Relaxed structures: Fm-3m LiBr(110) on R-3m KPrTe2(10-14)

6 cells of LiBr(110) on 3 of KPrTe2(10-14), with [1-1-1] along [20-2-1]; the film is strained by +4.1% and +3.1% in the plane and −1.7% along its normal. The learned potential PET-MAD placed the film on the substrate, for up to three pairs of terminations. DFT then relaxed up to 6 Å on each side of the interface, with the rest of the substrate held and the rest of the film rigid, and the same atoms of each slab alone.

The interface (60 Br, 21 K, 60 Li, 21 Pr and 42 Te atoms), relaxed in r2SCAN+rVV10:
204
Lattice="0 9.7197 0 -13.8784 0 0 0 0 53.76" pbc="T T F"
Te -11.56 8.751 6.659
Te -6.934 8.751 6.659
Te -2.307 8.751 6.659
K -13.873 6.1 6.82
K -9.247 6.1 6.82
K -4.62 6.1 6.82
Te -11.564 3.392 6.978
Te -6.938 3.392 6.978
Te -2.312 3.392 6.978
Pr -13.875 1.121 7.058
Pr -9.249 1.121 7.058
Pr -4.623 1.121 7.058
Te -9.253 1.257 10.184
Te -4.627 1.257 10.184
Te -0.001 1.257 10.184
Pr -11.565 3.522 10.21
Pr -6.939 3.522 10.21
Pr -2.313 3.522 10.21
K -11.565 8.35 10.199
K -6.939 8.35 10.199
K -2.313 8.35 10.199
Te -9.257 5.741 10.343
Te -4.63 5.741 10.343
Te -0.004 5.741 10.343
Te -11.565 3.548 13.464
Te -6.939 3.548 13.464
Te -2.313 3.548 13.464
K -9.252 0.912 13.599
K -4.626 0.912 13.599
K 0 0.912 13.599
Pr -9.252 5.772 13.599
Pr -4.626 5.772 13.599
Pr 0 5.772 13.599
Te -11.565 7.997 13.734
Te -6.939 7.997 13.734
Te -2.313 7.997 13.734
Te -9.252 5.75 16.811
Te -4.626 5.75 16.811
Te 0 5.75 16.811
K -11.565 3.114 16.946
K -6.939 3.114 16.946
K -2.313 3.114 16.946
Pr -11.565 7.974 16.946
Pr -6.939 7.974 16.946
Pr -2.313 7.974 16.946
Te -9.252 0.479 17.081
Te -4.626 0.479 17.081
Te 0 0.479 17.081
Te -11.565 7.951 20.159
Te -6.939 7.951 20.159
Te -2.313 7.951 20.159
Pr -9.252 0.456 20.293
Pr -4.626 0.456 20.293
Pr 0 0.456 20.293
K -9.252 5.316 20.293
K -4.626 5.316 20.293
K 0 5.316 20.293
Te -11.565 2.681 20.429
Te -6.939 2.681 20.429
Te -2.313 2.681 20.429
Te -9.255 0.472 23.523
Te -4.614 0.479 23.53
Te -0.005 0.46 23.536
K -6.929 7.559 23.54
Pr -11.573 2.683 23.623
Pr -6.944 2.655 23.634
Pr -2.294 2.689 23.667
Te -9.247 4.902 23.66
Te -4.635 4.876 23.717
Te -13.872 4.957 23.708
K -11.541 7.589 23.69
K -2.347 7.558 23.672
Te -11.565 2.826 26.771
Pr -9.227 5.087 26.774
Te -6.981 2.723 26.935
Te -2.246 2.831 26.904
Pr -4.706 5.016 26.863
Pr -13.855 5.079 26.858
Te -6.932 7.17 26.854
K -9.233 0.123 27.149
K -4.571 0.135 27.06
K -0.03 0.072 27.142
Te -2.413 7.107 27.18
Te -11.504 7.233 27.247
Li -11.359 3.335 29.576
Li -7.214 3.424 29.66
Li -10.164 7.264 29.777
Br -13.442 4.691 29.855
Br -9.319 4.811 29.929
Br -10.672 1.031 30.043
Br -5.3 5.072 29.971
Li -2.913 6.782 30.036
Br -3.704 1.528 30.218
Li -1.582 3.096 30.171
Br -0.869 8.347 30.331
Br -7.849 8.403 30.304
Li -5.822 0.163 30.753
Li -12.7 9.654 30.878
Li -6.564 6.708 31.766
Br -7.087 2.023 31.886
Li -13.789 6.468 31.947
Li -9.226 0.134 32.017
Li -2.231 0.136 32.001
Li -4.574 3.36 31.99
Br -11.393 7.788 32.009
Br -0.144 1.732 32.092
Br -2.345 4.967 32.052
Br -4.469 8.177 32.052
Br -5.91 5.001 33.829
Br -10.378 1.666 33.945
Li -1.025 3.448 33.892
Li -3.378 6.593 33.942
Br -3.584 1.736 33.965
Li -8.109 3.185 34.045
Br -12.749 4.986 33.976
Br -8.036 8.233 33.966
Br -1.135 8.221 34.004
Li -5.735 0.061 34.078
Li -12.752 0.248 34.061
Li -10.595 6.594 34.127
Li -9.269 0.113 35.821
Li -2.33 0.113 35.821
Br -6.956 1.733 35.821
Br -0.017 1.733 35.821
Li -11.582 3.353 35.821
Li -4.643 3.353 35.821
Br -9.269 4.973 35.821
Br -2.33 4.973 35.821
Li -6.956 6.593 35.821
Li -0.017 6.593 35.821
Br -11.582 8.213 35.821
Br -4.643 8.213 35.821
Li -12.739 0.113 37.711
Li -5.8 0.113 37.711
Br -10.426 1.733 37.711
Br -3.486 1.733 37.711
Li -8.113 3.353 37.711
Li -1.173 3.353 37.711
Br -12.739 4.973 37.711
Br -5.8 4.973 37.711
Li -10.426 6.593 37.711
Li -3.486 6.593 37.711
Br -8.113 8.213 37.711
Br -1.173 8.213 37.711
Li -9.269 0.113 39.602
Li -2.33 0.113 39.602
Br -6.956 1.733 39.602
Br -0.017 1.733 39.602
Li -11.582 3.353 39.602
Li -4.643 3.353 39.602
Br -9.269 4.973 39.602
Br -2.33 4.973 39.602
Li -6.956 6.593 39.602
Li -0.017 6.593 39.602
Br -11.582 8.213 39.602
Br -4.643 8.213 39.602
Li -12.739 0.113 41.492
Li -5.8 0.113 41.492
Br -10.426 1.733 41.492
Br -3.486 1.733 41.492
Li -8.113 3.353 41.492
Li -1.173 3.353 41.492
Br -12.739 4.973 41.492
Br -5.8 4.973 41.492
Li -10.426 6.593 41.492
Li -3.486 6.593 41.492
Br -8.113 8.213 41.492
Br -1.173 8.213 41.492
Li -9.28 0.114 43.274
Li -2.341 0.114 43.274
Li -11.593 3.354 43.274
Li -4.654 3.354 43.274
Li -6.967 6.594 43.274
Li -0.027 6.594 43.274
Br -6.959 1.73 43.355
Br -0.019 1.73 43.355
Br -9.272 4.97 43.355
Br -2.333 4.97 43.355
Br -11.585 8.21 43.355
Br -4.646 8.21 43.355
Br -10.433 1.733 45.231
Br -3.494 1.733 45.231
Br -12.746 4.973 45.231
Br -5.807 4.973 45.231
Br -8.12 8.213 45.231
Br -1.181 8.213 45.231
Li -12.736 0.122 45.456
Li -5.797 0.122 45.456
Li -8.11 3.362 45.456
Li -1.171 3.362 45.456
Li -10.423 6.601 45.456
Li -3.484 6.601 45.456
Li -9.256 0.13 46.781
Li -2.317 0.13 46.781
Li -11.569 3.369 46.781
Li -4.63 3.369 46.781
Li -6.943 6.609 46.781
Li -0.004 6.609 46.781
Br -6.954 1.739 47.148
Br -0.015 1.739 47.148
Br -9.267 4.978 47.148
Br -2.328 4.978 47.148
Br -11.581 8.218 47.148
Br -4.641 8.218 47.148

The strained slab of Fm-3m LiBr(110) alone (60 Br and 60 Li atoms), relaxed in r2SCAN+rVV10:
120
Lattice="0 9.7197 0 -13.8784 0 0 0 0 30.24" pbc="T T F"
Br -10.661 1.535 6.584
Br -12.904 4.862 6.599
Br -3.467 1.778 6.692
Br -5.583 5.152 6.679
Br -7.923 8.338 6.689
Br -1.115 8.258 6.694
Li -12.746 0.102 7.05
Li -5.6 0.276 7.069
Li -1.073 3.41 7.055
Li -7.552 3.778 7.147
Li -3.221 6.761 7.086
Li -9.928 6.955 7.116
Li -11.604 3.318 8.143
Li -9.271 0.294 8.314
Li -13.782 6.54 8.32
Li -2.258 0.192 8.417
Br -6.952 1.811 8.55
Li -4.482 3.431 8.453
Br -9.294 4.949 8.478
Li -6.744 6.769 8.484
Br -0.034 1.72 8.643
Br -2.286 5.003 8.636
Br -11.557 8.138 8.589
Br -4.548 8.291 8.621
Br -5.769 5.005 10.448
Li -12.718 0.12 10.544
Br -10.36 1.723 10.451
Br -3.485 1.76 10.48
Li -8.148 3.338 10.536
Br -12.693 4.975 10.47
Li -10.424 6.596 10.524
Br -8.044 8.213 10.457
Br -1.128 8.233 10.492
Li -5.735 0.158 10.567
Li -1.036 3.438 10.558
Li -3.4 6.634 10.564
Li -9.224 0.128 12.329
Li -2.285 0.128 12.329
Br -13.85 1.748 12.329
Br -6.911 1.748 12.329
Li -11.537 3.368 12.329
Li -4.598 3.368 12.329
Br -9.224 4.988 12.329
Br -2.285 4.988 12.329
Li -13.85 6.608 12.329
Li -6.911 6.608 12.329
Br -11.537 8.228 12.329
Br -4.598 8.228 12.329
Li -12.694 0.128 14.22
Li -5.754 0.128 14.22
Br -10.38 1.748 14.22
Br -3.441 1.748 14.22
Li -8.068 3.368 14.22
Li -1.128 3.368 14.22
Br -12.694 4.988 14.22
Br -5.754 4.988 14.22
Li -10.38 6.608 14.22
Li -3.441 6.608 14.22
Br -8.068 8.228 14.22
Br -1.128 8.228 14.22
Li -9.224 0.128 16.11
Li -2.285 0.128 16.11
Br -13.85 1.748 16.11
Br -6.911 1.748 16.11
Li -11.537 3.368 16.11
Li -4.598 3.368 16.11
Br -9.224 4.988 16.11
Br -2.285 4.988 16.11
Li -13.85 6.608 16.11
Li -6.911 6.608 16.11
Br -11.537 8.228 16.11
Br -4.598 8.228 16.11
Li -12.694 0.128 18
Li -5.754 0.128 18
Br -10.38 1.748 18
Br -3.441 1.748 18
Li -8.068 3.368 18
Li -1.128 3.368 18
Br -12.694 4.988 18
Br -5.754 4.988 18
Li -10.38 6.608 18
Li -3.441 6.608 18
Br -8.068 8.228 18
Br -1.128 8.228 18
Li -9.235 0.13 19.782
Li -2.295 0.13 19.782
Li -11.548 3.37 19.782
Li -4.608 3.37 19.782
Li -13.861 6.61 19.782
Li -6.922 6.61 19.782
Br -13.853 1.746 19.864
Br -6.914 1.746 19.864
Br -9.227 4.986 19.864
Br -2.287 4.986 19.864
Br -11.54 8.226 19.864
Br -4.601 8.226 19.864
Br -10.388 1.748 21.739
Br -3.449 1.748 21.739
Br -12.701 4.988 21.739
Br -5.762 4.988 21.739
Br -8.075 8.228 21.739
Br -1.136 8.228 21.739
Li -12.691 0.137 21.965
Li -5.752 0.137 21.965
Li -8.065 3.377 21.965
Li -1.126 3.377 21.965
Li -10.378 6.617 21.965
Li -3.439 6.617 21.965
Li -9.211 0.145 23.289
Li -2.272 0.145 23.289
Li -11.524 3.385 23.289
Li -4.585 3.385 23.289
Li -13.837 6.625 23.289
Li -6.898 6.625 23.289
Br -13.848 1.754 23.656
Br -6.909 1.754 23.656
Br -9.222 4.994 23.656
Br -2.283 4.994 23.656
Br -11.535 8.234 23.656
Br -4.596 8.234 23.656
